Relaxed crystal structures

Cs2LiMnH6 (P-3m1), relaxed in r2SCAN:
{"group": "P-3m1", "cell": {"a": 6.207, "c": 4.904}, "sites": [["Cs", "2d", "1/3", "2/3", 0.2349], ["Li", "1a", 0, 0, 0], ["Mn", "1b", 0, 0, 0.5], ["H", "6i", 0.1251, 0.8749, 0.7022]]}

LiMnF4 (P21/c), relaxed in r2SCAN:
{"group": "P2_1/c", "cell": {"a": 5.396, "b": 4.617, "c": 5.708, "beta": 113.52}, "sites": [["Mn", "2a", 0, 0, 0], ["Li", "2d", 0.5, 0, 0.5], ["F", "4e", 0.8488, 0.283, 0.1374], ["F", "4e", 0.326, 0.1848, 0.1422]]}

LiMnF3 (R3c), relaxed in r2SCAN:
{"group": "R3c", "cell": {"a": 5.203, "c": 13.952}, "sites": [["Mn", "6a", 0, 0, 0], ["Li", "6a", 0, 0, 0.2889], ["F", "18b", 0.0181, 0.3728, 0.0609]]}

Li2MnOS (Pmma), relaxed in r2SCAN:
{"group": "Pmma", "cell": {"a": 5.644, "b": 3.831, "c": 5.644}, "sites": [["Mn", "2a", 0, 0, 0], ["Li", "2c", 0, 0, 0.5], ["Li", "2f", 0.25, 0.5, 0.2973], ["O", "2e", 0.25, 0, 0.257], ["S", "2f", 0.25, 0.5, 0.7597]]}

LiMn2Te2I (Cmc21), relaxed in r2SCAN:
{"group": "Cmc2_1", "cell": {"a": 13.509, "b": 7.795, "c": 7.372}, "sites": [["Li", "4a", 0, 0.3254, 0], ["Mn", "8b", 0.1774, 0.8428, 0.0034], ["Te", "8b", 0.1668, 0.8336, 0.3711], ["I", "4a", 0, 0.3244, 0.3857]]}

LiMnF4 (I41md), relaxed in r2SCAN:
{"group": "I4_1md", "cell": {"a": 6.752, "c": 5.832}, "sites": [["Mn", "4a", 0, 0, 0], ["Li", "4a", 0, 0, 0.5142], ["F", "8b", 0, 0.1839, 0.2397], ["F", "8b", 0, 0.1897, 0.7744]]}

Li2MnOS (I212121), relaxed in r2SCAN:
{"group": "I2_12_12_1", "cell": {"a": 5.635, "b": 5.636, "c": 7.787}, "sites": [["Mn", "4c", 0, 0.25, 0.0423], ["Li", "4c", 0, 0.25, 0.4732], ["Li", "4a", 0.6811, 0, 0.25], ["O", "4b", 0.25, 0.494, 0], ["S", "4a", 0.2454, 0, 0.25]]}

Li2MnS2 (I212121), relaxed in r2SCAN:
{"group": "I2_12_12_1", "cell": {"a": 5.735, "b": 5.802, "c": 10.922}, "sites": [["Mn", "4c", 0, 0.25, 0.1112], ["Li", "4c", 0, 0.25, 0.3813], ["Li", "4c", 0, 0.25, 0.6466], ["S", "4b", 0.25, 0.509, 0], ["S", "4a", 0.2169, 0, 0.25]]}

Li2MnS2 (I212121), relaxed in PBEsol:
{"group": "I2_12_12_1", "cell": {"a": 5.677, "b": 5.678, "c": 10.691}, "sites": [["Mn", "4c", 0, 0.25, 0.113], ["Li", "4c", 0, 0.25, 0.3838], ["Li", "4c", 0, 0.25, 0.6474], ["S", "4b", 0.25, 0.4991, 0], ["S", "4a", 0.2134, 0, 0.25]]}

Li2MnTeSe (I212121), relaxed in r2SCAN:
{"group": "I2_12_12_1", "cell": {"a": 6.203, "b": 6.248, "c": 12.133}, "sites": [["Mn", "4c", 0, 0.25, 0.1072], ["Li", "4c", 0, 0.25, 0.3844], ["Li", "4c", 0, 0.25, 0.6247], ["Se", "4b", 0.25, 0.5049, 0], ["Te", "4a", 0.2389, 0, 0.25]]}

Li2MnSeS (I212121), relaxed in r2SCAN:
{"group": "I2_12_12_1", "cell": {"a": 5.914, "b": 5.929, "c": 11.284}, "sites": [["Mn", "4c", 0, 0.25, 0.1199], ["Li", "4c", 0, 0.25, 0.3778], ["Li", "4c", 0, 0.25, 0.6517], ["Se", "4b", 0.25, 0.5067, 0], ["S", "4a", 0.2123, 0, 0.25]]}

Li2MnTeSe (I212121), relaxed in r2SCAN:
{"group": "I2_12_12_1", "cell": {"a": 6.349, "b": 6.263, "c": 12.152}, "sites": [["Mn", "4c", 0, 0.25, 0.1268], ["Li", "4c", 0, 0.25, 0.3737], ["Li", "4c", 0, 0.25, 0.6503], ["Te", "4b", 0.25, 0.4995, 0], ["Se", "4a", 0.2151, 0, 0.25]]}

Li2MnTeSe (I212121), relaxed in HSE06:
{"group": "I2_12_12_1", "cell": {"a": 6.343, "b": 6.302, "c": 12.223}, "sites": [["Mn", "4c", 0, 0.25, 0.1254], ["Li", "4c", 0, 0.25, 0.3722], ["Li", "4c", 0, 0.25, 0.649], ["Te", "4b", 0.25, 0.5061, 0], ["Se", "4a", 0.2161, 0, 0.25]]}

Li2MnTeSe (P42mc), relaxed in r2SCAN:
{"group": "P4_2mc", "cell": {"a": 4.334, "c": 12.48}, "sites": [["Mn", "2c", 0, 0.5, 0], ["Li", "2c", 0, 0.5, 0.2439], ["Li", "2c", 0, 0.5, 0.7181], ["Se", "2a", 0, 0, 0.1154], ["Te", "2b", 0.5, 0.5, 0.3689]]}

Li2MnTeSe (R3m), relaxed in r2SCAN:
{"group": "R3m", "cell": {"a": 4.374, "c": 21.516}, "sites": [["Li", "3a", 0, 0, 0], ["Li", "3a", 0, 0, 0.237], ["Mn", "3a", 0, 0, 0.482], ["Te", "3a", 0, 0, 0.6121], ["Se", "3a", 0, 0, 0.1186]]}
